Relaxed crystal structures

ScTc2 (P63/mmc), relaxed in PBEsol:
{"group": "P6_3/mmc", "cell": {"a": 5.171, "c": 8.511}, "sites": [["Sc", "4f", "1/3", "2/3", 0.0628], ["Tc", "2a", 0, 0, 0], ["Tc", "6h", 0.8281, 0.6562, 0.25]]}

Sc2TcRu3 (P63/mmc), relaxed in r2SCAN:
{"group": "P6_3/mmc", "cell": {"a": 5.233, "c": 8.236}, "sites": [["Sc", "4f", "1/3", "2/3", 0.0651], ["Tc", "2a", 0, 0, 0], ["Ru", "6h", 0.8263, 0.6526, 0.25]]}

Sc2Tc3Al (P63/mmc), relaxed in r2SCAN:
{"group": "P6_3/mmc", "cell": {"a": 5.18, "c": 8.678}, "sites": [["Sc", "4f", "1/3", "2/3", 0.068], ["Al", "2a", 0, 0, 0], ["Tc", "6h", 0.8286, 0.6572, 0.25]]}
